Relaxed structures from a DFT study of Cu on Ge's site at the 90° Shockley partial in Ge (Fd-3m)

They can include metastable forms and reference structures, such as a clean host or a free molecule. Learned potentials proposed many of the starting structures, and made any amorphous part.

The defect in the dipole's cell (CuGe575, charge +1), relaxed in r2SCAN:
576
Lattice="19.6782 -19.7375 0.0104 21.9969 19.7375 -0.0297 0 0 16.0607" pbc="T T T"
Ge 20.49 -16.854 0.011
Ge 22.775 -16.017 0.011
Ge 15.706 -13.593 0.006
Ge 22.685 -13.554 0.006
Ge 18.026 -12.753 0.008
Ge 24.967 -12.687 0.004
Ge 11.003 -10.31 0.014
Ge 18.008 -10.281 0.006
Ge 24.948 -10.239 0.001
Ge 20.332 -9.456 0.003
Ge 20.376 -6.988 0.005
Ge 27.287 -6.97 -0.007
Ge 15.73 -6.166 0
Ge 22.702 -6.16 -0.001
Ge 29.594 -6.159 0.013
Ge 8.617 -6.144 0.008
Ge 36.335 -3.823 -0.005
Ge 15.838 -3.694 0.002
Ge 22.824 -3.695 0.001
Ge 29.668 -3.705 0.022
Ge 3.832 -2.875 0.019
Ge 18.211 -2.883 0
Ge 25.158 -2.866 -0.01
Ge 18.53 -0.428 0.009
Ge 1.122 0.413 0.026
Ge 35.467 2.768 -0.018
Ge 7.668 2.922 -0.006
Ge 21.156 2.868 0.001
Ge 14.356 3.018 0.016
Ge 30.588 3.604 0.021
Ge 23.5 3.699 -0.002
Ge 37.777 3.672 -0.014
Ge 16.659 3.762 0.003
Ge 30.628 6.097 0.021
Ge 16.721 6.2 0.005
Ge 23.613 6.164 -0.001
Ge 32.98 6.919 -0.013
Ge 19.028 6.999 -0.002
Ge 25.952 6.976 0
Ge 19.052 9.449 0.001
Ge 25.986 9.447 -0.003
Ge 14.457 10.26 0.019
Ge 21.355 10.277 -0.007
Ge 28.318 10.264 0.008
Ge 14.431 12.694 0.049
Ge 21.32 12.738 -0.01
Ge 28.293 12.743 -0.006
Ge 16.73 13.486 -0.01
Ge 23.625 13.563 -0.012
Ge 23.524 16.027 -0.015
Ge 18.9 16.829 -0.02
Ge 31.958 -2.854 0.14
Ge 3.488 -0.41 0.08
Ge 7.949 0.451 0.071
Ge 13.927 0.64 0.275
Ge 32.603 -0.475 0.647
Ge 11.604 0.649 1.305
Ge 34.829 -0.64 1.781
Ge 11.038 3.002 1.841
Ge 12.2 -6.087 1.942
Ge 12.238 -3.581 1.874
Ge 24.356 0.407 1.934
Ge 8.712 7.075 1.936
Ge 17.018 -16.863 2.011
Ge 19.318 -16.024 2.018
Ge 19.215 -13.562 2.012
Ge 26.118 -13.519 1.996
Ge 14.487 -12.808 2.013
Ge 21.521 -12.735 2.01
Ge 14.494 -10.308 2.007
Ge 21.495 -10.273 2.008
Ge 28.377 -10.238 1.979
Ge 16.832 -9.47 2.016
Ge 30.691 -9.481 1.999
Ge 9.838 -9.441 2.023
Ge 23.8 -9.436 2.008
Ge 30.69 -7.06 2.003
Ge 16.875 -6.988 2.019
Ge 23.839 -6.98 2.008
Ge 9.846 -6.93 2.011
Ge 19.22 -6.173 2.013
Ge 26.149 -6.159 1.999
Ge 5.037 -3.683 2.032
Ge 19.337 -3.702 2.019
Ge 26.257 -3.702 2.002
Ge 35.239 -3.03 2.019
Ge 21.687 -2.875 2.005
Ge 28.569 -2.895 2.031
Ge 7.36 -2.825 2.042
Ge 14.682 -2.82 1.987
Ge 21.983 -0.418 1.989
Ge 28.85 -0.433 1.959
Ge 17.495 0.418 2.038
Ge 39.341 0.408 1.969
Ge 4.256 2.892 2.012
Ge 17.719 2.877 2.015
Ge 24.654 2.865 2
Ge 34.142 3.507 1.989
Ge 20.04 3.698 2.009
Ge 27.038 3.652 1.996
Ge 6.504 3.772 1.979
Ge 13.269 3.898 1.996
Ge 34.145 6.033 1.988
Ge 27.125 6.135 2.001
Ge 20.149 6.158 2.007
Ge 13.295 6.305 2.009
Ge 29.483 6.935 2.041
Ge 15.607 7.034 2.012
Ge 22.467 6.99 2.004
Ge 29.503 9.435 2.018
Ge 15.611 9.463 2.022
Ge 22.505 9.456 2.004
Ge 17.91 10.268 2.01
Ge 24.825 10.28 2.001
Ge 17.873 12.711 2.01
Ge 24.801 12.75 1.999
Ge 20.158 13.552 1.999
Ge 27.12 13.584 2.001
Ge 20.053 16.007 1.99
Ge 22.334 16.847 1.989
Ge 21.998 19.31 1.99
Ge 32.974 -6.248 2.086
Ge 32.954 -3.816 2.137
Ge 15.18 -0.387 2.085
Ge 4.666 0.437 2.085
Ge 31.677 2.762 2.096
Ge 7.08 -0.353 2.195
Ge 31.154 0.336 2.42
Ge 11.742 -0.357 3.607
Ge 35.795 0.354 3.845
Ge 11.135 -2.767 3.909
Ge 38.19 -0.437 3.946
Ge 27.684 0.384 3.931
Ge 9.884 3.857 3.862
Ge 9.867 6.283 3.921
Ge 20.495 -16.849 4.026
Ge 22.779 -16.012 4.029
Ge 15.714 -13.587 4.016
Ge 22.677 -13.556 4.02
Ge 18.034 -12.754 4.02
Ge 24.968 -12.726 4.014
Ge 11.004 -10.308 4.025
Ge 18.014 -10.284 4.018
Ge 24.934 -10.277 4.012
Ge 20.336 -9.461 4.016
Ge 27.229 -9.459 3.995
Ge 13.331 -9.434 4.006
Ge 20.378 -6.995 4.016
Ge 27.239 -7.028 4.006
Ge 13.352 -6.929 3.984
Ge 29.549 -6.293 4.008
Ge 22.698 -6.164 4.013
Ge 8.687 -6.056 4.03
Ge 15.714 -6.135 4.025
Ge 29.58 -3.885 4.02
Ge 36.343 -3.785 4.045
Ge 15.794 -3.652 4.034
Ge 22.814 -3.703 4.011
Ge 8.674 -3.533 4.022
Ge 3.805 -2.883 4.029
Ge 18.189 -2.867 4.028
Ge 25.135 -2.879 4.003
Ge 3.466 -0.418 4.032
Ge 25.369 -0.419 3.983
Ge 1.135 0.422 4.006
Ge 20.879 0.411 4.031
Ge 28.165 2.82 4.036
Ge 35.472 2.822 3.973
Ge 14.291 2.908 3.981
Ge 21.164 2.869 4.016
Ge 7.616 3.022 4.013
Ge 16.604 3.707 4.016
Ge 23.508 3.697 4.005
Ge 37.794 3.68 3.984
Ge 16.698 6.162 4.018
Ge 23.622 6.168 4.008
Ge 32.992 6.919 4.006
Ge 19.01 6.973 4.013
Ge 25.964 6.985 4.002
Ge 12.158 7.075 4.013
Ge 19.043 9.427 4.012
Ge 12.152 9.496 4.018
Ge 26.004 9.467 4.005
Ge 14.466 10.253 4.034
Ge 21.345 10.266 4.011
Ge 28.34 10.306 4.013
Ge 21.313 12.728 4.007
Ge 28.34 12.801 4.006
Ge 16.729 13.512 4.027
Ge 23.615 13.554 4.004
Ge 23.506 16.016 3.997
Ge 18.907 16.844 3.999
Ge 18.507 -0.412 4.086
Ge 14.037 0.444 4.065
Ge 30.605 3.583 4.138
Ge 30.636 6.087 4.079
Ge 14.448 12.679 4.06
Ge 31.811 -2.988 4.174
Ge 8.045 0.632 4.298
Ge 31.237 -0.639 4.724
Ge 10.357 0.64 5.339
Ge 28.922 -0.633 5.758
Ge 39.358 0.409 5.95
Ge 10.918 2.983 5.87
Ge 17.001 -16.865 6.031
Ge 19.307 -16.031 6.035
Ge 19.21 -13.567 6.032
Ge 26.114 -13.505 6.037
Ge 14.543 -12.747 6.026
Ge 21.516 -12.744 6.03
Ge 14.521 -10.268 6.013
Ge 21.485 -10.282 6.028
Ge 28.381 -10.252 5.999
Ge 16.854 -9.451 6.024
Ge 23.789 -9.456 6.019
Ge 30.684 -9.455 6.034
Ge 9.838 -9.445 6.036
Ge 16.891 -6.98 6.022
Ge 23.818 -7.004 6.023
Ge 30.681 -7.033 6.039
Ge 9.847 -6.94 6.033
Ge 19.232 -6.17 6.023
Ge 26.123 -6.199 6.014
Ge 12.195 -6.094 6.009
Ge 26.191 -3.76 6.018
Ge 5.018 -3.701 6.028
Ge 19.35 -3.705 6.024
Ge 12.226 -3.59 5.984
Ge 28.492 -3.014 6.004
Ge 21.697 -2.875 6.021
Ge 35.177 -2.925 6.023
Ge 7.323 -2.819 6.019
Ge 34.904 -0.453 5.951
Ge 21.994 -0.419 6.033
Ge 24.325 0.423 6.01
Ge 4.258 2.904 6.027
Ge 17.703 2.871 6.029
Ge 24.636 2.879 6.021
Ge 13.229 3.743 5.998
Ge 20.034 3.688 6.02
Ge 27.005 3.691 6.017
Ge 34.306 3.66 6.023
Ge 6.513 3.794 6.042
Ge 34.22 6.138 6.012
Ge 13.264 6.19 6.006
Ge 20.146 6.153 6.02
Ge 27.109 6.162 6.019
Ge 15.573 6.988 6.025
Ge 22.467 6.98 6.016
Ge 29.46 6.975 6.047
Ge 8.726 7.051 5.956
Ge 15.595 9.43 6.037
Ge 22.504 9.447 6.016
Ge 29.496 9.461 6.027
Ge 17.901 10.237 6.019
Ge 24.824 10.269 6.013
Ge 17.878 12.68 6.015
Ge 24.795 12.739 6.01
Ge 20.157 13.55 6.012
Ge 27.112 13.569 6.011
Ge 20.064 16.012 6.007
Ge 22.347 16.85 6.008
Ge 22.039 19.321 5.987
Ge 32.984 -6.263 6.079
Ge 32.956 -3.841 6.131
Ge 14.639 -2.818 6.067
Ge 6.798 -0.38 6.128
Ge 4.492 0.433 6.068
Ge 17.327 0.424 6.098
Ge 31.98 2.804 6.13
Ge 14.899 -0.35 6.204
Ge 32.627 0.39 6.421
Ge 10.227 -0.389 7.619
Ge 27.942 0.356 7.85
Ge 10.858 -2.803 7.916
Ge 36.035 0.375 7.935
Ge 9.886 3.844 7.912
Ge 20.488 -16.854 8.047
Ge 22.774 -16.019 8.045
Ge 15.72 -13.571 8.042
Ge 22.682 -13.556 8.039
Ge 18.039 -12.742 8.043
Ge 24.964 -12.691 8.036
Ge 11.006 -10.301 8.046
Ge 18.014 -10.272 8.039
Ge 24.943 -10.244 8.032
Ge 13.342 -9.459 8.024
Ge 20.336 -9.452 8.036
Ge 27.246 -9.427 8.007
Ge 13.379 -6.97 8
Ge 20.376 -6.986 8.038
Ge 27.273 -6.984 8.023
Ge 15.732 -6.163 8.032
Ge 22.7 -6.161 8.032
Ge 29.581 -6.183 8.043
Ge 8.618 -6.144 8.039
Ge 36.331 -3.803 8.001
Ge 8.533 -3.666 8.028
Ge 15.84 -3.692 8.034
Ge 22.816 -3.695 8.036
Ge 18.213 -2.882 8.033
Ge 25.148 -2.872 8.025
Ge 18.533 -0.428 8.043
Ge 25.526 -0.423 7.958
Ge 38.337 -0.438 7.985
Ge 20.87 0.411 8.026
Ge 28.204 2.825 7.984
Ge 35.506 2.813 8.038
Ge 7.667 2.922 8.025
Ge 21.154 2.868 8.032
Ge 14.355 3.018 8.046
Ge 23.496 3.698 8.028
Ge 37.811 3.698 8.027
Ge 16.658 3.762 8.033
Ge 30.641 6.101 8.036
Ge 16.72 6.201 8.035
Ge 23.612 6.164 8.028
Ge 9.86 6.268 7.965
Ge 32.994 6.931 8.02
Ge 12.16 7.042 8.009
Ge 19.029 6.996 8.028
Ge 25.95 6.978 8.028
Ge 19.054 9.445 8.029
Ge 25.985 9.45 8.026
Ge 12.157 9.465 8.015
Ge 14.462 10.251 8.047
Ge 21.355 10.277 8.024
Ge 28.316 10.269 8.037
Ge 21.321 12.739 8.021
Ge 28.293 12.747 8.024
Ge 16.729 13.498 8.009
Ge 23.626 13.564 8.019
Ge 23.527 16.029 8.018
Ge 18.902 16.83 8.01
Ge 29.621 -3.736 8.05
Ge 3.834 -2.873 8.052
Ge 3.488 -0.408 8.116
Ge 1.122 0.414 8.069
Ge 7.948 0.452 8.101
Ge 30.615 3.602 8.058
Ge 14.44 12.683 8.074
Ge 31.934 -2.985 8.176
Ge 13.927 0.639 8.306
Ge 32.505 -0.641 8.684
Ge 11.604 0.648 9.335
Ge 34.795 -0.644 9.764
Ge 12.238 -3.581 9.906
Ge 11.038 3.001 9.872
Ge 19.215 -13.562 10.049
Ge 26.118 -13.519 10.028
Ge 14.489 -12.806 10.05
Ge 21.521 -12.735 10.045
Ge 14.495 -10.307 10.041
Ge 21.495 -10.273 10.041
Ge 28.375 -10.239 10.012
Ge 16.832 -9.47 10.049
Ge 30.689 -9.483 10.032
Ge 23.8 -9.436 10.041
Ge 30.688 -7.062 10.039
Ge 23.839 -6.98 10.04
Ge 9.847 -6.931 10.043
Ge 19.22 -6.172 10.047
Ge 26.15 -6.158 10.031
Ge 12.2 -6.088 9.974
Ge 26.256 -3.702 10.035
Ge 35.232 -3.035 10.026
Ge 21.688 -2.875 10.042
Ge 14.682 -2.82 10.019
Ge 21.991 -0.417 10.03
Ge 28.819 -0.433 9.979
Ge 24.369 0.406 9.982
Ge 39.34 0.406 10.031
Ge 4.256 2.892 10.045
Ge 17.718 2.878 10.046
Ge 24.657 2.865 10.023
Ge 34.153 3.514 10.039
Ge 20.04 3.698 10.041
Ge 27.042 3.653 10.015
Ge 6.504 3.772 10.01
Ge 13.269 3.897 10.027
Ge 34.147 6.038 10.026
Ge 27.125 6.135 10.023
Ge 20.149 6.158 10.038
Ge 13.295 6.304 10.04
Ge 15.607 7.033 10.044
Ge 22.467 6.989 10.035
Ge 8.712 7.073 9.968
Ge 29.504 9.434 10.04
Ge 22.505 9.455 10.034
Ge 17.91 10.266 10.034
Ge 24.825 10.28 10.032
Ge 17.873 12.709 10.028
Ge 24.801 12.75 10.03
Ge 20.158 13.551 10.029
Ge 27.121 13.583 10.033
Ge 20.053 16.006 10.02
Ge 22.333 16.846 10.022
Ge 21.999 19.31 10.037
Ge 17.018 -16.865 10.059
Ge 19.317 -16.024 10.057
Ge 9.838 -9.442 10.056
Ge 16.875 -6.988 10.052
Ge 32.982 -6.287 10.119
Ge 5.037 -3.684 10.064
Ge 19.337 -3.701 10.054
Ge 28.569 -2.895 10.069
Ge 7.361 -2.826 10.073
Ge 15.18 -0.387 10.117
Ge 4.669 0.437 10.119
Ge 17.495 0.419 10.071
Ge 31.683 2.788 10.136
Ge 29.483 6.933 10.06
Ge 15.611 9.462 10.054
Ge 32.968 -3.868 10.18
Ge 7.083 -0.353 10.227
Ge 31.112 0.375 10.378
Ge 11.742 -0.358 11.638
Ge 11.134 -2.767 11.94
Ge 35.678 0.291 11.923
Ge 9.884 3.856 11.893
Ge 24.973 -12.719 12.046
Ge 24.943 -10.267 12.044
Ge 20.332 -9.465 12.048
Ge 13.327 -9.441 12.04
Ge 27.239 -9.443 12.026
Ge 20.379 -6.998 12.049
Ge 27.258 -7.005 12.038
Ge 13.351 -6.933 12.017
Ge 29.57 -6.255 12.042
Ge 22.7 -6.163 12.046
Ge 22.821 -3.702 12.046
Ge 25.147 -2.875 12.041
Ge 38.13 -0.451 11.982
Ge 25.411 -0.419 12.028
Ge 1.143 0.422 12.041
Ge 27.742 0.389 11.997
Ge 35.431 2.772 12.037
Ge 14.291 2.908 12.012
Ge 21.168 2.869 12.045
Ge 7.617 3.021 12.044
Ge 16.604 3.708 12.048
Ge 23.514 3.696 12.033
Ge 37.761 3.652 12.025
Ge 23.625 6.167 12.037
Ge 9.867 6.281 11.952
Ge 32.983 6.907 12.044
Ge 19.01 6.976 12.043
Ge 25.967 6.982 12.031
Ge 12.157 7.073 12.044
Ge 19.041 9.43 12.041
Ge 12.15 9.493 12.049
Ge 26.005 9.463 12.034
Ge 21.344 10.265 12.041
Ge 28.342 10.299 12.042
Ge 21.311 12.726 12.037
Ge 28.341 12.796 12.035
Ge 16.728 13.497 12.044
Ge 23.614 13.552 12.035
Ge 23.505 16.013 12.029
Ge 18.902 16.84 12.028
Ge 20.499 -16.85 12.061
Ge 22.782 -16.009 12.061
Ge 15.697 -13.61 12.054
Ge 22.682 -13.552 12.052
Ge 18.021 -12.766 12.054
Ge 11.001 -10.317 12.059
Ge 18.009 -10.294 12.051
Ge 8.686 -6.057 12.061
Ge 15.712 -6.138 12.057
Ge 29.627 -3.833 12.059
Ge 36.345 -3.806 12.053
Ge 15.793 -3.654 12.066
Ge 8.674 -3.534 12.053
Ge 3.804 -2.885 12.061
Ge 18.187 -2.868 12.06
Ge 3.471 -0.419 12.065
Ge 18.508 -0.412 12.119
Ge 14.035 0.444 12.095
Ge 20.881 0.411 12.066
Ge 28.163 2.837 12.055
Ge 30.626 6.087 12.097
Ge 16.698 6.163 12.05
Ge 14.465 10.246 12.07
Ge 14.447 12.669 12.103
Ge 31.87 -2.933 12.187
Ge 30.582 3.591 12.188
Ge 8.047 0.632 12.329
Ge 31.493 -0.502 12.668
Ge 10.358 0.639 13.371
Ge 29.091 -0.576 13.8
Ge 10.919 2.983 13.901
Ge 14.503 -10.3 14.044
Ge 28.382 -10.249 14.03
Ge 23.796 -9.446 14.05
Ge 26.144 -6.174 14.045
Ge 12.193 -6.096 14.039
Ge 26.237 -3.728 14.049
Ge 12.224 -3.592 14.014
Ge 28.546 -2.951 14.041
Ge 7.323 -2.82 14.049
Ge 34.708 -0.601 14.002
Ge 24.342 0.42 14.044
Ge 39.338 0.396 13.968
Ge 13.23 3.743 14.028
Ge 20.036 3.691 14.049
Ge 27.005 3.688 14.05
Ge 34.172 6.056 14.047
Ge 13.264 6.189 14.037
Ge 22.47 6.98 14.046
Ge 8.726 7.053 13.986
Ge 22.504 9.446 14.046
Ge 17.899 10.238 14.05
Ge 24.825 10.266 14.044
Ge 17.874 12.681 14.045
Ge 24.794 12.736 14.039
Ge 20.154 13.547 14.042
Ge 27.113 13.564 14.041
Ge 20.057 16.007 14.037
Ge 22.34 16.848 14.036
Ge 22.028 19.317 14.01
Ge 16.993 -16.877 14.061
Ge 19.299 -16.036 14.064
Ge 19.208 -13.572 14.062
Ge 26.116 -13.504 14.067
Ge 14.501 -12.792 14.058
Ge 21.515 -12.743 14.06
Ge 21.49 -10.279 14.058
Ge 16.838 -9.47 14.055
Ge 30.681 -9.453 14.063
Ge 9.836 -9.449 14.067
Ge 16.884 -6.993 14.052
Ge 23.834 -6.991 14.054
Ge 30.681 -7.03 14.072
Ge 9.845 -6.943 14.064
Ge 32.975 -6.252 14.114
Ge 19.227 -6.176 14.053
Ge 5.019 -3.706 14.058
Ge 19.349 -3.71 14.054
Ge 35.209 -2.993 14.053
Ge 21.697 -2.876 14.052
Ge 14.636 -2.819 14.097
Ge 22.004 -0.421 14.064
Ge 4.498 0.433 14.098
Ge 17.323 0.424 14.127
Ge 4.262 2.904 14.057
Ge 17.705 2.871 14.059
Ge 24.639 2.877 14.051
Ge 34.173 3.54 14.059
Ge 6.515 3.795 14.072
Ge 20.146 6.156 14.051
Ge 27.109 6.16 14.051
Ge 15.572 6.988 14.058
Ge 29.461 6.968 14.081
Ge 15.593 9.429 14.074
Ge 29.494 9.454 14.057
Ge 32.951 -3.827 14.174
Ge 6.801 -0.381 14.158
Ge 14.897 -0.35 14.234
Ge 31.797 2.603 14.163
Cu 32.615 0.409 14.495
Ge 10.228 -0.389 15.65
Ge 10.857 -2.803 15.946
Ge 35.964 0.324 15.92
Ge 27.99 0.361 15.879
Ge 9.886 3.844 15.942
Ge 27.251 -9.416 16.036
Ge 13.377 -6.974 16.029
Ge 25.557 -0.42 15.988
Ge 38.3 -0.446 15.991
Ge 20.866 0.412 16.048
Ge 28.194 2.834 16.032
Ge 9.86 6.268 15.995
Ge 12.16 7.042 16.038
Ge 12.156 9.465 16.044
Ge 13.336 -9.465 16.052
Ge 8.533 -3.667 16.058
